Relaxed structures: Fm-3m BaSe(100) on Fm-3m Mg2Sn(110)

3 cells of BaSe(100) on 2 of Mg2Sn(110), with [011] along [1-10]; the film is strained by +1.9% and −3.9% in the plane and +0.5% along its normal. The learned potential PET-MAD placed the film on the substrate, for up to three pairs of terminations. DFT then relaxed up to 6 Å on each side of the interface, with the rest of the substrate held and the rest of the film rigid, and the same atoms of each slab alone.

The interface (18 Ba, 40 Mg, 18 Se and 20 Sn atoms), relaxed in r2SCAN+rVV10:
96
Lattice="4.7641 0 0 0 13.4749 0 0 0 56" pbc="T T F"
Sn 2.385 3.37 7.464
Sn 2.385 10.107 7.464
Mg 0.003 1.825 7.748
Mg 0.003 4.908 7.75
Mg 0.003 8.563 7.748
Mg 0.003 11.646 7.75
Mg 2.383 1.732 9.932
Mg 2.385 5.004 9.929
Mg 2.383 8.47 9.932
Mg 2.385 11.741 9.929
Sn 4.763 0 9.959
Sn 4.763 6.738 9.959
Mg 0 1.684 12.355
Sn 2.382 3.369 12.355
Mg 0 5.053 12.355
Mg 0 8.422 12.355
Sn 2.382 10.106 12.355
Mg 0 11.79 12.355
Sn 0 0 14.737
Mg 2.382 1.684 14.737
Mg 2.382 5.053 14.737
Sn 0 6.737 14.737
Mg 2.382 8.422 14.737
Mg 2.382 11.79 14.737
Mg 0 1.684 17.119
Sn 2.382 3.369 17.119
Mg 0 5.053 17.119
Mg 0 8.422 17.119
Sn 2.382 10.106 17.119
Mg 0 11.79 17.119
Sn 0 0 19.501
Mg 2.382 1.684 19.501
Mg 2.382 5.053 19.501
Sn 0 6.737 19.501
Mg 2.382 8.422 19.501
Mg 2.382 11.79 19.501
Mg 0 1.684 21.883
Sn 2.382 3.369 21.883
Mg 0 5.053 21.883
Mg 0 8.422 21.883
Sn 2.382 10.106 21.883
Mg 0 11.79 21.883
Sn 0 0 24.265
Mg 2.382 1.684 24.265
Mg 2.382 5.053 24.265
Sn 0 6.737 24.265
Mg 2.382 8.422 24.265
Mg 2.382 11.79 24.265
Mg 4.764 1.702 26.571
Sn 2.381 3.369 26.628
Mg 4.764 5.037 26.572
Mg 4.763 8.421 26.695
Mg 4.763 11.793 26.695
Sn 2.381 10.107 26.927
Sn 4.763 0.11 28.891
Sn 4.763 6.631 28.89
Mg 2.381 1.755 29.013
Mg 2.381 4.986 29.012
Mg 2.381 8.117 29.274
Mg 2.381 12.098 29.274
Se 2.381 3.371 31.391
Ba 4.763 10.11 31.904
Ba 4.763 1.085 32.051
Ba 4.763 5.659 32.05
Se 2.381 7.944 32.127
Se 2.381 12.274 32.127
Se 4.763 1.161 35.347
Se 4.763 5.585 35.347
Ba 2.381 7.894 35.337
Se 4.763 10.11 35.324
Ba 2.381 12.326 35.338
Ba 2.381 3.373 35.375
Ba 4.762 1.127 38.651
Se 2.38 3.373 38.651
Ba 4.762 5.619 38.651
Se 2.38 7.864 38.651
Ba 4.762 10.11 38.651
Se 2.38 12.356 38.651
Se 4.762 1.127 41.973
Ba 2.38 3.373 41.973
Se 4.762 5.619 41.973
Ba 2.38 7.864 41.973
Se 4.762 10.11 41.973
Ba 2.38 12.356 41.973
Ba 0.001 1.133 45.301
Se 2.383 3.38 45.296
Ba 0.001 5.624 45.301
Se 2.383 7.871 45.296
Ba 0.001 10.116 45.301
Se 2.383 12.363 45.296
Ba 2.383 3.378 48.542
Ba 2.383 7.87 48.542
Ba 2.383 12.362 48.542
Se 0.001 1.134 48.564
Se 0.001 5.625 48.564
Se 0.001 10.117 48.564

The strained slab of Fm-3m BaSe(100) alone (18 Ba and 18 Se atoms), relaxed in r2SCAN+rVV10:
36
Lattice="4.7641 0 0 0 13.4749 0 0 0 30.24" pbc="T T F"
Ba 0 1.133 6.889
Se 2.383 3.38 6.868
Ba 0.003 5.625 6.888
Se 2.383 7.872 6.867
Ba 4.762 10.116 6.888
Se 2.381 12.363 6.869
Se 4.763 1.133 10.138
Ba 2.382 3.379 10.132
Se 4.762 5.626 10.137
Ba 2.378 7.87 10.131
Se 4.761 10.116 10.137
Ba 2.381 12.36 10.131
Ba 4.762 1.127 13.461
Se 2.38 3.373 13.461
Ba 4.762 5.618 13.461
Se 2.38 7.864 13.461
Ba 4.762 10.11 13.461
Se 2.38 12.356 13.461
Se 4.762 1.127 16.783
Ba 2.38 3.373 16.783
Se 4.762 5.618 16.783
Ba 2.38 7.864 16.783
Se 4.762 10.11 16.783
Ba 2.38 12.356 16.783
Ba 0.001 1.132 20.111
Se 2.382 3.38 20.106
Ba 0.001 5.624 20.111
Se 2.382 7.871 20.106
Ba 0.001 10.116 20.111
Se 2.382 12.363 20.106
Se 0 1.133 23.373
Ba 2.382 3.378 23.352
Se 0 5.625 23.373
Ba 2.382 7.87 23.352
Se 0 10.117 23.373
Ba 2.382 12.361 23.352
